Relaxed structures from a DFT study of interstitial Pt at the intrinsic stacking fault on (111) in Ge (Fd-3m)

They can include metastable forms, forms that only their symmetry keeps from distorting, and reference structures, such as a clean host or a free molecule. Many lattices were held, and may come from another functional. Learned potentials proposed many of the starting structures, and made any amorphous part.

A periodic cell with the fault and a point defect at one site (192 Ge and 1 Pt atoms), relaxed in r2SCAN:
193
Lattice="12.0491 -6.9566 0 0 13.9131 0 0 0 26.2725" pbc="T T T"
Ge 10.028 -3.471 2.423
Ge 4.013 0.001 2.433
Ge 8.023 0.006 2.429
Ge 12.045 0 2.436
Ge 2.005 3.482 2.435
Ge 6.027 3.485 2.426
Ge 10.037 3.479 2.436
Ge 4.013 6.959 2.436
Ge 8.03 6.959 2.436
Ge 12.044 6.957 2.435
Ge 2.004 10.429 2.426
Ge 6.014 10.439 2.429
Ge 8.021 -4.631 3.241
Ge 12.036 -4.63 3.237
Ge 10.029 -1.153 3.241
Ge 4.023 2.326 3.238
Ge 2.005 12.745 3.239
Ge 6.021 -1.157 3.254
Ge 8.029 2.323 3.255
Ge 12.046 2.319 3.253
Ge 2.007 5.8 3.256
Ge 6.023 5.8 3.252
Ge 10.038 5.797 3.256
Ge 4.011 9.277 3.255
Ge 12.003 -4.612 5.691
Ge 6.023 -1.159 5.714
Ge 10.022 -1.149 5.695
Ge 4.027 2.331 5.693
Ge 8.027 2.323 5.714
Ge 12.043 2.317 5.711
Ge 2.007 5.8 5.715
Ge 6.022 5.802 5.711
Ge 10.037 5.795 5.715
Ge 4.009 9.278 5.714
Ge 8.013 9.284 5.695
Ge 2.002 12.738 5.694
Ge 1.983 1.175 6.407
Ge 4.017 -2.316 6.534
Ge 8.031 -2.318 6.536
Ge 12.029 -2.294 6.51
Ge 6.023 1.158 6.533
Ge 10.034 1.162 6.531
Ge 4.019 4.641 6.537
Ge 8.028 4.641 6.535
Ge 12.047 4.633 6.537
Ge 2.004 8.118 6.535
Ge 6.018 8.119 6.531
Ge 10.009 8.121 6.51
Ge 2.09 1.108 8.815
Ge 4.047 -2.336 8.992
Ge 8.055 -2.334 8.996
Ge 12.031 -2.291 8.957
Ge 6.051 1.137 8.992
Ge 10.042 1.157 8.988
Ge 4.071 4.641 8.998
Ge 8.044 4.637 8.993
Ge 2.013 8.101 8.994
Ge 6.026 8.112 8.988
Ge 10.007 8.113 8.958
Ge 0.022 11.54 8.998
Ge 2.014 3.572 9.731
Ge 11.976 6.904 9.724
Ge 6.049 -3.493 9.817
Ge 10.067 -3.495 9.818
Ge 4.044 -0.018 9.8
Ge 8.055 -0.016 9.817
Ge 12.044 0.008 9.817
Ge 6.056 3.452 9.82
Ge 10.043 3.465 9.818
Ge 4.028 6.957 9.818
Ge 8.023 6.954 9.817
Ge 2.045 10.417 9.82
Pt 1.253 1.593 11.071
Ge 10.072 -3.498 12.298
Ge 4.054 -0.023 12.313
Ge 8.06 -0.019 12.294
Ge 12.047 0.008 12.297
Ge 6.057 3.451 12.294
Ge 10.043 3.464 12.293
Ge 4.029 6.958 12.293
Ge 8.025 6.953 12.297
Ge 2.046 10.418 12.294
Ge 6.053 10.417 12.294
Ge 2.019 3.58 12.367
Ge 11.969 6.894 12.371
Ge 4.053 -2.339 13.123
Ge 8.058 -2.337 13.118
Ge 6.058 1.134 13.123
Ge 10.044 1.156 13.126
Ge 4.071 4.641 13.117
Ge 8.045 4.637 13.123
Ge 2.014 8.101 13.123
Ge 6.027 8.109 13.126
Ge 0.02 11.539 13.116
Ge 12.037 -2.292 13.16
Ge 10.011 8.109 13.16
Ge 2.105 1.095 13.309
Ge 8.029 -2.317 15.596
Ge 12.025 -2.301 15.628
Ge 6.021 1.163 15.599
Ge 10.031 1.164 15.602
Ge 4.018 4.64 15.597
Ge 8.028 4.642 15.601
Ge 12.047 4.634 15.596
Ge 2.001 8.116 15.6
Ge 6.015 8.121 15.602
Ge 10.012 8.127 15.628
Ge 4.011 11.595 15.598
Ge 1.978 1.178 15.73
Ge 6.021 -3.472 16.423
Ge 10.026 -3.47 16.447
Ge 4.02 -0.002 16.437
Ge 8.026 0.001 16.423
Ge 12.039 0.015 16.437
Ge 1.997 3.519 16.448
Ge 6.022 3.481 16.425
Ge 10.036 3.483 16.423
Ge 12.01 6.947 16.447
Ge 4.01 6.959 16.423
Ge 8.014 6.957 16.438
Ge 2.005 10.435 16.424
Ge 6.019 -3.475 18.88
Ge 10.03 -3.473 18.898
Ge 4.014 0.001 18.891
Ge 8.026 0.002 18.88
Ge 12.041 0.011 18.891
Ge 2.001 3.496 18.9
Ge 6.019 3.481 18.882
Ge 10.034 3.482 18.881
Ge 4.009 6.96 18.881
Ge 8.019 6.957 18.891
Ge 12.029 6.953 18.898
Ge 2.003 10.438 18.881
Ge 12.042 -4.634 19.702
Ge 6.022 -1.158 19.703
Ge 10.034 -1.152 19.705
Ge 4.01 2.325 19.7
Ge 8.027 2.321 19.697
Ge 12.043 2.328 19.703
Ge 2.001 5.812 19.712
Ge 6.013 5.798 19.704
Ge 10.025 5.796 19.711
Ge 4.012 9.279 19.697
Ge 8.023 9.277 19.705
Ge 2 12.757 19.699
Ge 12.043 -4.634 22.16
Ge 2.001 -1.156 22.157
Ge 6.019 -1.156 22.159
Ge 10.034 -1.153 22.161
Ge 4.009 2.323 22.157
Ge 8.027 2.322 22.156
Ge 12.043 2.326 22.16
Ge 2.002 5.805 22.165
Ge 6.015 5.799 22.161
Ge 10.03 5.799 22.164
Ge 4.011 9.279 22.156
Ge 8.024 9.278 22.161
Ge 10.034 -5.793 22.975
Ge 4.01 -2.315 22.972
Ge 8.026 -2.315 22.976
Ge 12.043 -2.314 22.975
Ge 2.003 1.163 22.976
Ge 6.018 1.164 22.972
Ge 10.036 1.165 22.977
Ge 4.009 4.642 22.978
Ge 8.025 4.64 22.976
Ge 12.042 4.643 22.978
Ge 2.003 8.123 22.977
Ge 6.017 8.118 22.977
Ge 10.035 -5.794 25.432
Ge 4.008 -2.316 25.428
Ge 8.024 -2.314 25.431
Ge 12.043 -2.316 25.432
Ge 2.003 1.162 25.433
Ge 6.017 1.164 25.428
Ge 10.036 1.163 25.434
Ge 4.01 4.641 25.435
Ge 8.028 4.641 25.431
Ge 12.043 4.641 25.434
Ge 2.003 8.118 25.432
Ge 6.018 8.118 25.434
Ge 6.016 -3.474 26.246
Ge 10.032 -3.473 26.242
Ge 4.012 0.003 26.248
Ge 8.025 0.006 26.246
Ge 6.022 3.483 26.245
Ge 2.003 10.435 26.245
Ge 12.043 -6.953 26.25
Ge 12.045 0.003 26.25
Ge 2.002 3.482 26.25
Ge 10.036 3.482 26.251
Ge 4.011 6.96 26.251
Ge 8.028 6.959 26.25

A periodic cell with the fault and a point defect at one site (192 Ge and 1 Pt atoms), relaxed in r2SCAN:
193
Lattice="12.0491 -6.9566 0 0 13.9131 0 0 0 26.2725" pbc="T T T"
Ge 2.008 10.498 -0.001
Pt 2.006 0.006 1.207
Ge 8.036 -0.005 2.442
Ge 2.008 3.427 2.426
Ge 10.043 3.428 2.428
Ge 0.008 6.937 2.442
Ge 4.007 6.937 2.443
Ge 8.028 6.951 2.442
Ge 6.022 10.385 2.429
Ge 10.03 -3.456 2.456
Ge 4.135 0.007 2.519
Ge 6.034 3.501 2.456
Ge 11.928 6.963 2.521
Ge 2.007 10.413 2.468
Ge 12.02 -4.626 3.285
Ge 6.078 -1.231 3.276
Ge 10.043 -1.146 3.271
Ge 4.045 2.33 3.284
Ge 8.024 2.309 3.265
Ge 9.988 5.725 3.276
Ge 2.008 5.757 3.253
Ge 6.022 5.811 3.271
Ge 0.005 9.247 3.268
Ge 4.011 9.247 3.268
Ge 8.041 9.265 3.266
Ge 2.008 12.684 3.384
Ge 8.033 -4.63 5.727
Ge 12.037 -4.611 5.739
Ge 6.032 -1.163 5.735
Ge 10.042 -1.145 5.731
Ge 4.027 2.345 5.738
Ge 8.031 2.326 5.726
Ge 2.007 5.799 5.717
Ge 6.022 5.812 5.731
Ge 10.032 5.793 5.735
Ge 0.001 9.282 5.727
Ge 4.014 9.282 5.727
Ge 2.008 -1.121 5.807
Ge 10.038 -5.794 6.544
Ge 6.026 1.163 6.544
Ge 10.04 1.173 6.549
Ge 2.008 8.118 6.541
Ge 6.025 8.129 6.548
Ge 4.023 -2.314 6.558
Ge 8.042 -2.313 6.554
Ge 2.008 1.209 6.56
Ge 8.023 4.643 6.554
Ge 12.043 4.643 6.557
Ge -0.001 4.658 6.557
Ge 4.016 4.658 6.556
Ge 10.038 -5.795 9.001
Ge 4.019 -2.318 9.012
Ge 8.036 -2.316 9.008
Ge 12.047 -2.307 9.01
Ge 2.006 1.175 9.013
Ge 6.024 1.162 9.001
Ge 10.038 1.167 9.004
Ge 4.015 4.649 9.01
Ge 8.026 4.641 9.009
Ge 12.043 4.638 9.011
Ge 2.006 8.119 9
Ge 6.024 8.124 9.004
Ge 6.029 -3.473 9.831
Ge 10.043 -3.475 9.826
Ge -0.001 0.005 9.823
Ge 4.015 0.006 9.823
Ge 8.033 0.005 9.824
Ge 12.047 0.01 9.828
Ge 2.007 3.492 9.832
Ge 6.02 3.481 9.826
Ge 10.035 3.483 9.831
Ge 4.016 6.967 9.828
Ge 8.03 6.962 9.825
Ge 2.007 10.437 9.824
Ge 6.026 -3.472 12.303
Ge 10.042 -3.474 12.3
Ge 0 0.007 12.298
Ge 4.016 0.007 12.298
Ge 8.033 0.007 12.299
Ge 2.008 3.488 12.304
Ge 6.024 3.483 12.3
Ge 10.039 3.484 12.303
Ge -0.001 6.965 12.301
Ge 4.017 6.965 12.301
Ge 8.032 6.963 12.299
Ge 2.008 10.439 12.299
Ge 10.039 -5.793 13.124
Ge 4.015 -2.312 13.122
Ge 8.033 -2.312 13.123
Ge 12.047 -2.312 13.124
Ge 2.007 1.167 13.124
Ge 6.024 1.164 13.124
Ge 10.039 1.166 13.127
Ge 4.016 4.645 13.124
Ge 8.03 4.644 13.123
Ge 2.007 8.121 13.125
Ge 6.024 8.122 13.127
Ge -0.001 11.601 13.122
Ge 10.04 -5.791 15.598
Ge 4.015 -2.311 15.595
Ge 8.032 -2.311 15.596
Ge 12.047 -2.313 15.596
Ge 2.008 1.167 15.599
Ge 6.024 1.166 15.598
Ge 10.04 1.167 15.6
Ge 4.017 4.644 15.597
Ge 8.033 4.646 15.596
Ge 2.008 8.12 15.597
Ge 6.024 8.123 15.601
Ge 0.001 11.602 15.595
Ge 6.023 -3.468 16.417
Ge 10.039 -3.471 16.415
Ge 0.001 0.007 16.419
Ge 4.017 0.007 16.419
Ge 8.033 0.007 16.419
Ge 2.008 3.488 16.418
Ge 6.027 3.486 16.415
Ge 10.043 3.488 16.417
Ge 0 6.962 16.417
Ge 4.017 6.962 16.418
Ge 8.033 6.964 16.42
Ge 2.008 10.44 16.414
Ge 6.02 -3.469 18.872
Ge 10.035 -3.472 18.868
Ge -0.001 0.007 18.875
Ge 4.016 0.007 18.875
Ge 8.033 0.007 18.874
Ge 12.048 0.002 18.872
Ge 2.007 3.487 18.874
Ge 6.029 3.485 18.868
Ge 10.043 3.488 18.873
Ge 4.016 6.959 18.872
Ge 8.031 6.963 18.875
Ge 2.007 10.434 18.867
Ge 8.027 -4.629 19.686
Ge 12.044 -4.627 19.683
Ge 10.039 -1.155 19.69
Ge 6.025 -1.15 19.694
Ge 4.02 2.33 19.683
Ge 8.038 2.328 19.686
Ge 2.008 5.805 19.696
Ge 6.025 5.801 19.69
Ge 10.04 5.807 19.694
Ge 0 9.276 19.685
Ge 4.016 9.276 19.685
Ge 2.008 12.751 19.682
Ge 8.022 -4.631 22.143
Ge 12.042 -4.63 22.14
Ge 10.039 -1.161 22.148
Ge 4.021 2.326 22.14
Ge 8.041 2.325 22.143
Ge 12.048 2.311 22.141
Ge 6.024 5.796 22.149
Ge 4.016 9.267 22.141
Ge 2.007 12.716 22.138
Ge 6.026 -1.15 22.154
Ge 2.007 5.807 22.157
Ge 10.038 5.806 22.154
Ge 2.007 1.133 22.892
Ge 10.032 -5.781 22.963
Ge 8.031 -2.314 22.971
Ge 6.032 1.176 22.963
Ge 10.042 1.157 22.967
Ge 0.001 4.643 22.971
Ge 4.014 4.643 22.97
Ge 8.034 4.642 22.971
Ge 12.037 4.623 22.96
Ge 2.008 8.126 22.981
Ge 6.022 8.113 22.967
Ge 4.028 11.58 22.959
Ge 2.006 1.244 25.313
Ge 9.985 -5.713 25.421
Ge 4.045 -2.319 25.413
Ge 8.024 -2.297 25.432
Ge 6.077 1.244 25.422
Ge 10.042 1.157 25.426
Ge 12.018 4.637 25.413
Ge 0.004 4.678 25.429
Ge 4.01 4.679 25.429
Ge 8.04 4.659 25.432
Ge 6.021 8.114 25.426
Ge 2.007 8.168 25.445
Ge 4.139 0.003 26.179
Ge 2.008 3.513 26.23
Ge 10.03 3.466 26.241
Ge 11.924 6.96 26.18
Ge 6.035 10.423 26.241
Ge 10.043 -3.417 26.269
Ge 8.036 0.017 26.255
Ge 6.021 3.541 26.269
Ge 0.008 6.988 26.255
Ge 4.007 6.988 26.255
Ge 8.028 6.973 26.255

A periodic cell with the fault and a point defect at one site (192 Ge and 1 Pt atoms), relaxed in r2SCAN:
193
Lattice="12.0491 -6.9566 0 0 13.9131 0 0 0 26.2725" pbc="T T T"
Ge 4.024 -0.137 0.011
Ge 8.093 -0.028 0.04
Ge 6.145 3.549 0.015
Ge 1.892 3.551 0.011
Ge 12.002 6.928 0.037
Ge 4.022 7.022 0.04
Ge 10.04 -3.477 2.44
Ge 12.048 -0.001 2.441
Ge 10.042 3.48 2.441
Ge 8.036 6.956 2.441
Ge 2.009 10.433 2.44
Ge 6.023 10.434 2.44
Ge 0 0 2.486
Ge 4.017 -0.032 2.459
Ge 8.034 0 2.489
Ge 1.981 3.495 2.458
Ge 6.054 3.496 2.462
Ge 4.017 6.957 2.489
Ge 4.018 2.319 3.212
Ge 8.033 -4.637 3.258
Ge 12.039 -4.631 3.286
Ge 6.026 -1.171 3.287
Ge 10.048 -1.163 3.276
Ge 8.045 2.325 3.288
Ge 1.998 5.804 3.287
Ge 6.036 5.805 3.289
Ge 10.036 5.794 3.276
Ge 0.001 9.275 3.258
Ge 4.017 9.283 3.276
Ge 2.009 12.742 3.286
Ge 8.032 -4.638 5.721
Ge 12.043 -4.64 5.74
Ge 6.029 -1.164 5.741
Ge 10.046 -1.163 5.735
Ge 4.015 2.319 5.688
Ge 8.038 2.317 5.741
Ge 2.007 5.803 5.74
Ge 6.026 5.803 5.741
Ge 10.036 5.794 5.734
Ge -0.001 9.275 5.721
Ge 4.016 9.281 5.734
Ge 2.003 12.749 5.74
Ge 8.038 -2.323 6.549
Ge 2.013 1.162 6.536
Ge 6.019 1.163 6.537
Ge 10.047 1.157 6.55
Ge 4.017 4.632 6.536
Ge 12.045 4.634 6.549
Ge 2.007 8.122 6.549
Ge 6.025 8.122 6.55
Ge 10.035 8.114 6.549
Ge 4.017 -2.316 6.554
Ge 0.002 4.637 6.554
Ge 8.031 4.637 6.554
Ge 8.033 -2.322 9.004
Ge 12.048 -2.32 9.006
Ge 2.009 1.16 8.994
Ge 6.019 1.16 8.994
Ge 10.042 1.157 9.004
Ge 4.014 4.633 8.994
Ge 8.03 4.636 9.006
Ge 12.045 4.634 9.003
Ge 2.005 8.118 9.004
Ge 6.023 8.118 9.004
Ge 10.036 8.114 9.003
Ge 4.014 11.594 9.006
Ge 6.023 -3.477 9.825
Ge 10.041 -3.48 9.825
Ge 0 0 9.816
Ge 4.015 0.001 9.821
Ge 8.03 0 9.816
Ge 2.008 3.477 9.821
Ge 6.022 3.477 9.821
Ge 10.039 3.477 9.825
Ge 0 6.955 9.825
Ge 4.015 6.954 9.816
Ge 8.03 6.955 9.825
Ge 2.007 10.436 9.825
Ge 6.023 -3.478 12.297
Ge 10.041 -3.479 12.297
Ge 0.001 0 12.291
Ge 4.016 0 12.295
Ge 8.03 0 12.291
Ge 2.008 3.477 12.295
Ge 6.023 3.478 12.295
Ge 10.039 3.478 12.297
Ge -0.001 6.955 12.298
Ge 4.015 6.954 12.291
Ge 8.032 6.955 12.297
Ge 2.008 10.435 12.297
Ge 4.014 -2.318 13.123
Ge 8.031 -2.319 13.116
Ge 2.007 1.159 13.119
Ge 6.022 1.159 13.119
Ge 10.038 1.158 13.116
Ge 0 4.636 13.123
Ge 4.014 4.636 13.119
Ge 8.03 4.636 13.123
Ge 12.048 4.637 13.117
Ge 2.007 8.114 13.117
Ge 6.022 8.114 13.116
Ge 10.04 8.115 13.116
Ge 10.041 -5.797 15.589
Ge 4.016 -2.318 15.598
Ge 8.03 -2.319 15.588
Ge 2.009 1.16 15.593
Ge 6.022 1.16 15.593
Ge 10.038 1.16 15.589
Ge 0.001 4.636 15.598
Ge 4.015 4.635 15.593
Ge 8.031 4.636 15.598
Ge 2.007 8.114 15.589
Ge 6.024 8.113 15.588
Ge 0.001 11.594 15.589
Ge 10.037 -3.477 16.41
Ge 0.001 0 16.407
Ge 4.016 0.003 16.42
Ge 8.032 0 16.407
Ge 12.046 0.002 16.409
Ge 2.011 3.476 16.42
Ge 6.022 3.477 16.419
Ge 10.044 3.479 16.41
Ge 4.016 6.955 16.407
Ge 8.035 6.959 16.41
Ge 2.008 10.431 16.41
Ge 6.025 10.431 16.409
Ge 10.035 -3.477 18.864
Ge 0.001 0 18.859
Ge 4.016 0.006 18.877
Ge 8.03 0 18.86
Ge 12.043 0.004 18.864
Ge 2.013 3.474 18.877
Ge 6.019 3.475 18.877
Ge 10.046 3.48 18.864
Ge 4.015 6.953 18.86
Ge 8.037 6.96 18.864
Ge 2.007 10.429 18.864
Ge 6.025 10.427 18.863
Ge 8.033 -4.638 19.693
Ge 12.043 -4.636 19.673
Ge 6.025 -1.167 19.672
Ge 10.035 -1.157 19.679
Ge 4.017 2.319 19.726
Ge 8.039 2.32 19.673
Ge 2.003 5.801 19.672
Ge 6.029 5.801 19.673
Ge 10.046 5.8 19.679
Ge 0 9.275 19.693
Ge 4.016 9.269 19.679
Ge 2.007 12.748 19.673
Ge 12.038 -4.644 22.126
Ge 6.035 -1.167 22.125
Ge 10.034 -1.156 22.137
Ge 8.044 2.312 22.126
Ge 2.007 5.809 22.126
Ge 6.025 5.81 22.126
Ge 10.047 5.8 22.137
Ge 4.016 9.267 22.137
Ge 1.998 12.748 22.126
Ge 8.033 -4.638 22.156
Ge 4.018 2.32 22.202
Ge 0 9.275 22.156
Ge 4.016 -2.32 22.926
Ge -0.001 4.638 22.926
Ge 8.033 4.638 22.925
Ge 8.035 -2.318 22.973
Ge 1.982 1.144 22.953
Ge 6.054 1.141 22.954
Ge 10.043 1.157 22.973
Ge 12.048 4.638 22.972
Ge 4.016 4.672 22.953
Ge 2.01 8.117 22.973
Ge 6.024 8.118 22.973
Ge 10.041 8.114 22.972
Ge 10.038 -5.795 25.436
Ge 8.031 -2.321 25.437
Ge 11.992 -2.291 25.374
Ge 1.896 1.096 25.401
Ge 6.146 1.082 25.401
Ge 10.051 1.164 25.437
Ge 8.086 4.668 25.373
Ge 4.012 4.78 25.401
Ge 2.006 8.115 25.437
Ge 6.034 8.122 25.437
Ge 4.012 11.531 25.374
Ge 0 11.59 25.436
Pt 4.027 2.325 25.84
Ge 6.028 -3.476 26.249
Ge 10.033 -3.482 26.249
Ge 10.047 3.477 26.249
Ge 0.004 6.959 26.249
Ge 8.035 6.962 26.249
Ge 2.001 10.43 26.249
